Relaxed structures: Pm-3n V3Si(110) on F-43m GaAs(110)

3 cells of V3Si(110) on 4 of GaAs(110), with [1-11] along [1-10]; the film is strained by −1.3% and −1.3% in the plane and +1.2% along its normal. The learned potential PET-MAD placed the film on the substrate, for up to three pairs of terminations. DFT then relaxed up to 6 Å on each side of the interface, with the rest of the substrate held and the rest of the film rigid, and the same atoms of each slab alone.

The interface (48 As, 48 Ga, 24 Si and 72 V atoms), relaxed in r2SCAN+rVV10:
192
Lattice="7.9899 0 0 0 11.2994 0 0 0 50.4" pbc="T T F"
As 3.987 1.229 7.429
As 7.982 1.229 7.429
As 3.987 6.878 7.429
As 7.982 6.878 7.429
Ga 1.99 2.421 8.098
Ga 5.985 2.421 8.098
Ga 1.99 8.071 8.098
Ga 5.985 8.071 8.098
Ga 3.994 0.015 9.582
Ga 7.989 0.015 9.582
Ga 3.994 5.665 9.582
Ga 7.989 5.665 9.582
As 1.995 4.246 9.682
As 5.99 4.246 9.682
As 1.995 9.896 9.682
As 5.99 9.896 9.682
As 3.994 1.387 11.648
As 7.989 1.387 11.648
As 3.994 7.037 11.648
As 7.989 7.037 11.648
Ga 1.997 2.811 11.68
Ga 5.992 2.811 11.68
Ga 1.997 8.46 11.68
Ga 5.992 8.46 11.68
Ga 0 0 13.661
Ga 3.995 0 13.661
As 1.998 4.237 13.661
As 5.992 4.237 13.661
Ga 0 5.65 13.661
Ga 3.995 5.65 13.661
As 1.998 9.887 13.661
As 5.992 9.887 13.661
As 0 1.412 15.659
As 3.995 1.412 15.659
Ga 1.998 2.825 15.659
Ga 5.992 2.825 15.659
As 0 7.062 15.659
As 3.995 7.062 15.659
Ga 1.998 8.475 15.659
Ga 5.992 8.475 15.659
Ga 0 0 17.657
Ga 3.995 0 17.657
As 1.998 4.237 17.657
As 5.992 4.237 17.657
Ga 0 5.65 17.657
Ga 3.995 5.65 17.657
As 1.998 9.887 17.657
As 5.992 9.887 17.657
As 0 1.412 19.654
As 3.995 1.412 19.654
Ga 1.998 2.825 19.654
Ga 5.992 2.825 19.654
As 0 7.062 19.654
As 3.995 7.062 19.654
Ga 1.998 8.475 19.654
Ga 5.992 8.475 19.654
Ga 0 0 21.651
Ga 3.995 0 21.651
As 1.998 4.237 21.651
As 5.992 4.237 21.651
Ga 0 5.65 21.651
Ga 3.995 5.65 21.651
As 1.998 9.887 21.651
As 5.992 9.887 21.651
As 0 1.412 23.649
As 3.995 1.412 23.649
Ga 1.998 2.825 23.649
Ga 5.992 2.825 23.649
As 0 7.062 23.649
As 3.995 7.062 23.649
Ga 1.998 8.475 23.649
Ga 5.992 8.475 23.649
As 6.014 4.284 25.546
Ga 3.989 5.656 25.642
As 1.988 9.961 25.55
Ga 4.061 11.252 25.61
Ga 7.943 0.021 25.658
As 2.02 4.186 25.723
Ga 0.053 5.659 25.704
As 6.015 9.822 25.717
Ga 1.92 8.319 27.297
Ga 5.813 2.907 27.524
As 4.001 7.071 27.643
As 4.004 1.237 27.682
As 7.857 1.453 27.708
Ga 2.013 2.646 27.67
As 7.882 7.048 27.779
Ga 6.041 8.852 28.06
Ga 4.707 4.743 28.863
As 1.761 10.003 29.275
Ga 7.643 11.224 29.718
Ga 4.022 11.156 29.767
As 2.434 3.715 29.99
Ga 1.183 7.386 29.954
As 6.656 3.596 30.155
As 5.287 7.411 30.298
V 3.35 5.98 30.611
V 5.992 9.623 30.669
V 5.733 1.421 30.824
V 0.659 2.153 30.782
V 0.427 5.131 30.788
V 3.25 8.843 30.773
V 0.541 9.36 31.628
V 1.913 11.255 31.613
V 3.213 1.802 31.705
V 4.518 3.636 31.678
V 5.895 5.494 31.697
V 7.248 7.44 31.801
V 7.212 0.423 32.279
V 1.921 6.953 32.343
V 4.571 10.732 32.314
V 1.833 4.167 32.418
V 7.277 3.159 32.512
V 4.504 7.946 32.541
Si 1.238 1.781 33.304
Si 5.228 1.771 33.297
Si 7.896 5.541 33.312
Si 3.867 5.561 33.262
Si 2.528 9.349 33.251
Si 6.536 9.356 33.259
V 3.22 0.372 34.089
V 3.227 3.212 34.096
V 5.85 4.143 34.104
V 5.894 6.955 34.124
V 0.559 7.93 34.101
V 0.551 10.738 34.07
V 7.214 1.774 34.922
V 0.56 3.672 34.927
V 1.903 5.561 34.928
V 3.214 7.453 34.922
V 4.548 9.338 34.912
V 5.885 11.201 34.914
V 1.885 1.322 35.769
V 4.555 2.252 35.773
V 4.551 5.098 35.771
V 7.221 6.035 35.785
V 7.218 8.859 35.755
V 1.892 9.8 35.753
Si 2.556 3.675 36.595
Si 6.552 3.676 36.594
Si 1.226 7.443 36.594
Si 5.219 7.442 36.595
Si 3.889 11.209 36.594
Si 7.882 11.208 36.595
V 5.881 1.327 37.444
V 0.564 2.258 37.44
V 0.555 5.094 37.444
V 3.227 6.025 37.44
V 3.218 8.86 37.444
V 5.89 9.791 37.44
V 3.219 1.794 38.255
V 4.553 3.677 38.255
V 5.883 5.561 38.255
V 7.217 7.444 38.255
V 0.556 9.327 38.255
V 1.89 11.21 38.255
V 7.221 0.378 39.08
V 7.21 3.209 39.08
V 1.894 4.144 39.08
V 1.884 6.976 39.08
V 4.557 7.911 39.08
V 4.547 10.742 39.08
Si 1.21 1.803 39.919
Si 5.229 1.785 39.921
Si 3.873 5.569 39.919
Si 7.892 5.551 39.921
Si 2.566 9.318 39.921
Si 6.537 9.336 39.919
V 3.154 0.426 40.723
V 3.285 3.161 40.722
V 5.818 4.193 40.723
V 5.948 6.927 40.722
V 0.491 7.959 40.723
V 0.622 10.694 40.722
V 0.555 3.678 41.55
V 3.219 7.444 41.55
V 5.882 11.211 41.55
V 7.216 1.797 41.552
V 1.89 5.563 41.552
V 4.553 9.33 41.552
V 1.819 1.376 42.472
V 4.622 2.217 42.473
V 4.482 5.143 42.472
V 7.286 5.983 42.473
V 7.146 8.909 42.472
V 1.959 9.75 42.473
Si 2.604 3.646 43.04
Si 6.502 3.713 43.041
Si 5.268 7.412 43.04
Si 1.176 7.479 43.041
Si 3.839 11.246 43.041
Si 7.931 11.178 43.04

The strained slab of Pm-3n V3Si(110) alone (24 Si and 72 V atoms), relaxed in r2SCAN+rVV10:
96
Lattice="7.9899 0 0 0 11.2994 0 0 0 25.6" pbc="T T F"
V 5.733 1.413 6.722
V 0.736 2.127 6.722
V 0.407 5.18 6.722
V 3.399 5.893 6.722
V 3.07 8.945 6.722
V 6.062 9.659 6.721
V 3.233 1.766 7.528
V 4.563 3.651 7.54
V 5.897 5.533 7.527
V 7.227 7.417 7.54
V 0.57 9.3 7.528
V 1.9 11.184 7.54
V 7.185 0.384 8.097
V 7.272 3.152 8.096
V 1.858 4.15 8.097
V 1.946 6.919 8.096
V 4.522 7.917 8.097
V 4.609 10.686 8.096
Si 1.228 1.773 9.136
Si 5.239 1.763 9.137
Si 3.892 5.54 9.136
Si 7.902 5.529 9.136
Si 2.576 9.296 9.136
Si 6.555 9.306 9.136
V 3.222 0.359 9.945
V 3.246 3.176 9.945
V 5.885 4.126 9.945
V 5.909 6.942 9.945
V 0.558 7.892 9.945
V 0.582 10.709 9.945
V 7.229 1.768 10.747
V 0.57 3.651 10.748
V 1.902 5.534 10.747
V 3.233 7.418 10.748
V 4.565 9.3 10.747
V 5.897 11.184 10.748
V 1.899 1.299 11.574
V 4.568 2.236 11.574
V 4.563 5.065 11.574
V 7.232 6.002 11.574
V 7.226 8.832 11.574
V 1.905 9.769 11.574
Si 2.567 3.65 12.422
Si 6.564 3.651 12.422
Si 1.237 7.418 12.422
Si 5.23 7.417 12.422
Si 3.9 11.184 12.422
Si 7.893 11.183 12.422
V 5.893 1.302 13.272
V 0.575 2.233 13.268
V 0.566 5.069 13.272
V 3.238 6 13.268
V 3.229 8.835 13.272
V 5.902 9.766 13.268
V 3.23 1.769 14.084
V 4.565 3.652 14.083
V 5.894 5.536 14.084
V 7.228 7.419 14.083
V 0.567 9.302 14.084
V 1.901 11.185 14.083
V 7.232 0.353 14.908
V 7.222 3.184 14.908
V 1.905 4.119 14.908
V 1.895 6.951 14.908
V 4.568 7.886 14.908
V 4.558 10.717 14.908
Si 1.221 1.778 15.747
Si 5.24 1.76 15.749
Si 3.885 5.544 15.747
Si 7.903 5.526 15.749
Si 2.577 9.293 15.749
Si 6.548 9.311 15.747
V 3.166 0.401 16.551
V 3.296 3.136 16.55
V 5.829 4.168 16.551
V 5.959 6.902 16.55
V 0.502 7.934 16.551
V 0.633 10.669 16.55
V 7.227 1.772 17.38
V 0.567 3.653 17.378
V 1.901 5.538 17.38
V 3.23 7.419 17.378
V 4.564 9.305 17.38
V 5.893 11.186 17.378
V 1.83 1.351 18.3
V 4.634 2.192 18.301
V 4.494 5.118 18.3
V 7.297 5.958 18.301
V 7.157 8.884 18.3
V 1.97 9.725 18.301
Si 2.615 3.621 18.868
Si 6.514 3.688 18.869
Si 5.279 7.387 18.868
Si 1.187 7.454 18.869
Si 3.85 11.221 18.869
Si 7.942 11.154 18.868

The interface (48 As, 48 Ga, 24 Si and 72 V atoms), relaxed in r2SCAN+rVV10:
192
Lattice="7.9899 0 0 0 11.2994 0 0 0 50.4" pbc="T T F"
As 3.987 1.229 6.946
As 7.982 1.229 6.946
As 3.987 6.878 6.946
As 7.982 6.878 6.946
Ga 1.99 2.421 7.615
Ga 5.985 2.421 7.615
Ga 1.99 8.071 7.615
Ga 5.985 8.071 7.615
Ga 3.994 0.015 9.1
Ga 7.989 0.015 9.1
Ga 3.994 5.665 9.1
Ga 7.989 5.665 9.1
As 1.995 4.246 9.2
As 5.99 4.246 9.2
As 1.995 9.896 9.2
As 5.99 9.896 9.2
As 3.994 1.387 11.165
As 7.989 1.387 11.165
Ga 1.997 2.811 11.197
Ga 5.992 2.811 11.197
As 3.994 7.037 11.165
As 7.989 7.037 11.165
Ga 1.997 8.46 11.197
Ga 5.992 8.46 11.197
Ga 0 0 13.179
Ga 3.995 0 13.179
As 1.998 4.237 13.179
As 5.992 4.237 13.179
Ga 0 5.65 13.179
Ga 3.995 5.65 13.179
As 1.998 9.887 13.179
As 5.992 9.887 13.179
As 0 1.412 15.176
As 3.995 1.412 15.176
Ga 1.998 2.825 15.176
Ga 5.992 2.825 15.176
As 0 7.062 15.176
As 3.995 7.062 15.176
Ga 1.998 8.475 15.176
Ga 5.992 8.475 15.176
Ga 0 0 17.174
Ga 3.995 0 17.174
As 1.998 4.237 17.174
As 5.992 4.237 17.174
Ga 0 5.65 17.174
Ga 3.995 5.65 17.174
As 1.998 9.887 17.174
As 5.992 9.887 17.174
As 0 1.412 19.171
As 3.995 1.412 19.171
Ga 1.998 2.825 19.171
Ga 5.992 2.825 19.171
As 0 7.062 19.171
As 3.995 7.062 19.171
Ga 1.998 8.475 19.171
Ga 5.992 8.475 19.171
Ga 0 0 21.169
Ga 3.995 0 21.169
As 1.998 4.237 21.169
As 5.992 4.237 21.169
Ga 0 5.65 21.169
Ga 3.995 5.65 21.169
As 1.998 9.887 21.169
As 5.992 9.887 21.169
As 0 1.412 23.166
As 3.995 1.412 23.166
Ga 1.998 2.825 23.166
Ga 5.992 2.825 23.166
As 0 7.062 23.166
As 3.995 7.062 23.166
Ga 1.998 8.475 23.166
Ga 5.992 8.475 23.166
As 1.98 4.209 25.124
As 6.045 4.238 25.146
Ga 0.046 5.652 25.092
As 2.017 9.904 25.144
Ga -0.001 0.005 25.222
Ga 3.995 0.029 25.17
Ga 4.004 5.59 25.182
As 5.996 9.867 25.25
As 3.833 1.701 26.978
Ga 6.04 2.78 27.114
As 0.156 6.94 27.134
Ga 6.063 8.261 27.142
Ga 2.096 8.415 27.056
Ga 1.704 3.038 27.296
As 4.035 6.927 27.297
As 7.928 1.241 27.358
Ga 0.756 4.983 28.605
Ga 3.891 0.405 28.933
As 6.299 4.331 29.061
As 2.106 9.771 29.119
As 6.344 8.842 29.604
Ga 7.703 0.019 29.665
Ga 4.336 6.351 29.742
As 3.055 2.33 30.499
Si 1.725 6.117 30.536
Si 4.311 9.909 30.48
Si 6.86 2.417 30.555
V 2.058 0.025 31.147
V 4.891 3.975 31.136
V 7.793 7.648 31.138
V 5.115 0.859 31.194
V 7.805 4.643 31.18
V 2.47 8.359 31.153
V 5.084 7.989 31.916
V 6.451 9.957 31.963
V 0.981 2.388 32.064
V 2.32 4.215 32.142
V 3.68 6.098 32.119
V 7.689 0.561 32.154
V 6.383 5.653 32.741
V 0.983 6.601 32.838
V 1.094 9.408 32.787
V 3.659 10.408 32.775
V 3.733 1.865 32.876
V 6.263 2.89 32.867
Si 7.024 8.046 33.636
Si 1.719 0.488 33.691
Si 5.692 0.479 33.7
Si 4.349 4.247 33.706
Si 0.312 4.261 33.694
Si 3.061 8.021 33.652
V 7.697 1.9 34.516
V 2.334 2.855 34.497
V 2.366 5.654 34.505
V 5.057 6.606 34.477
V 5.045 9.427 34.478
V 7.707 10.378 34.489
V 3.685 0.474 35.317
V 5.01 2.374 35.337
V 6.349 4.259 35.322
V 7.676 6.16 35.312
V 1.032 8.043 35.307
V 2.374 9.878 35.31
V 6.345 0.019 36.151
V 1.025 0.958 36.153
V 1.019 3.785 36.151
V 3.689 4.724 36.153
V 3.682 7.552 36.151
V 6.352 8.491 36.153
Si 3.02 2.373 36.999
Si 7.013 2.372 36.999
Si 1.686 6.138 36.999
Si 5.683 6.139 36.999
Si 0.357 9.906 36.999
Si 4.35 9.905 36.999
V 2.349 0.024 37.849
V 5.021 0.955 37.845
V 5.012 3.79 37.849
V 7.685 4.721 37.845
V 7.676 7.557 37.849
V 2.358 8.488 37.845
V 7.676 0.488 38.654
V 1.024 2.376 38.653
V 2.35 4.254 38.654
V 3.687 6.143 38.653
V 5.013 8.021 38.654
V 6.35 9.909 38.653
V 3.682 1.904 39.479
V 6.373 2.825 39.508
V 6.345 5.67 39.479
V 1.046 6.592 39.508
V 1.019 9.437 39.479
V 3.71 10.358 39.508
Si 1.683 0.492 40.292
Si 5.676 0.493 40.297
Si 0.349 4.259 40.297
Si 4.346 4.259 40.292
Si 3.012 8.026 40.297
Si 7.01 8.025 40.292
V 2.279 2.895 41.154
V 4.942 6.661 41.154
V 7.606 10.428 41.154
V 7.719 1.876 41.263
V 2.392 5.642 41.263
V 5.055 9.408 41.263
V 3.673 0.516 41.903
V 4.982 2.376 41.896
V 6.336 4.283 41.903
V 7.646 6.143 41.896
V 1.009 8.049 41.903
V 2.319 9.909 41.896
V 6.3 0.062 42.768
V 1.16 0.865 42.783
V 0.973 3.829 42.768
V 3.823 4.631 42.783
V 3.637 7.595 42.768
V 6.486 8.398 42.783
Si 2.987 2.398 43.494
Si 5.651 6.165 43.494
Si 0.324 9.931 43.494

The strained slab of Pm-3n V3Si(110) alone (24 Si and 72 V atoms), relaxed in r2SCAN+rVV10:
96
Lattice="7.9899 0 0 0 11.2994 0 0 0 26.88" pbc="T T F"
Si 7.103 2.304 6.897
Si 1.777 6.07 6.897
Si 4.44 9.837 6.897
V 5.287 0.76 7.611
V 7.951 4.526 7.611
V 2.624 8.293 7.611
V 5.058 3.733 7.668
V 7.722 7.499 7.668
V 2.395 11.265 7.668
V 7.727 0.438 8.52
V 1.089 2.348 8.519
V 2.4 4.204 8.52
V 3.752 6.114 8.519
V 5.063 7.971 8.52
V 6.415 9.881 8.519
V 3.789 1.838 9.17
V 6.353 2.841 9.236
V 6.453 5.604 9.17
V 1.026 6.607 9.236
V 1.126 9.371 9.17
V 3.69 10.374 9.236
Si 1.744 0.455 10.13
Si 5.727 0.457 10.129
Si 0.4 4.223 10.129
Si 4.407 4.222 10.13
Si 3.064 7.99 10.129
Si 7.071 7.988 10.13
V 2.404 2.813 10.931
V 5.068 6.58 10.931
V 7.731 10.346 10.931
V 7.732 1.862 10.963
V 2.406 5.628 10.963
V 5.069 9.395 10.963
V 3.727 0.469 11.759
V 5.05 2.343 11.758
V 6.39 4.235 11.759
V 7.713 6.109 11.758
V 1.064 8.002 11.759
V 2.386 9.876 11.758
V 1.058 0.937 12.593
V 1.051 3.764 12.592
V 3.721 4.704 12.593
V 3.715 7.531 12.592
V 6.384 8.47 12.593
V 6.378 11.297 12.592
Si 3.052 2.352 13.44
Si 7.046 2.351 13.44
Si 1.719 6.117 13.44
Si 5.716 6.118 13.44
Si 0.389 9.885 13.44
Si 4.382 9.884 13.44
V 2.381 0.003 14.289
V 5.054 0.934 14.286
V 5.045 3.769 14.289
V 7.717 4.7 14.286
V 7.708 7.536 14.289
V 2.39 8.467 14.286
V 7.709 0.467 15.095
V 1.056 2.356 15.094
V 2.382 4.234 15.095
V 3.719 6.122 15.094
V 5.046 8 15.095
V 6.383 9.889 15.094
V 3.714 1.883 15.92
V 6.406 2.805 15.948
V 6.378 5.649 15.92
V 1.079 6.571 15.948
V 1.051 9.416 15.92
V 3.742 10.338 15.948
Si 1.716 0.472 16.733
Si 5.708 0.472 16.738
Si 0.382 4.239 16.738
Si 4.379 4.238 16.733
Si 3.045 8.005 16.738
Si 7.042 8.005 16.733
V 2.312 2.874 17.595
V 4.975 6.64 17.595
V 7.638 10.407 17.595
V 7.751 1.855 17.704
V 2.425 5.621 17.704
V 5.088 9.388 17.704
V 3.705 0.495 18.344
V 5.015 2.356 18.336
V 6.369 4.262 18.344
V 7.678 6.122 18.336
V 1.042 8.028 18.344
V 2.351 9.888 18.336
V 6.332 0.041 19.208
V 1.192 0.844 19.224
V 1.006 3.808 19.208
V 3.855 4.611 19.224
V 3.669 7.574 19.208
V 6.519 8.377 19.224
Si 3.02 2.378 19.935
Si 5.683 6.144 19.935
Si 0.357 9.911 19.935
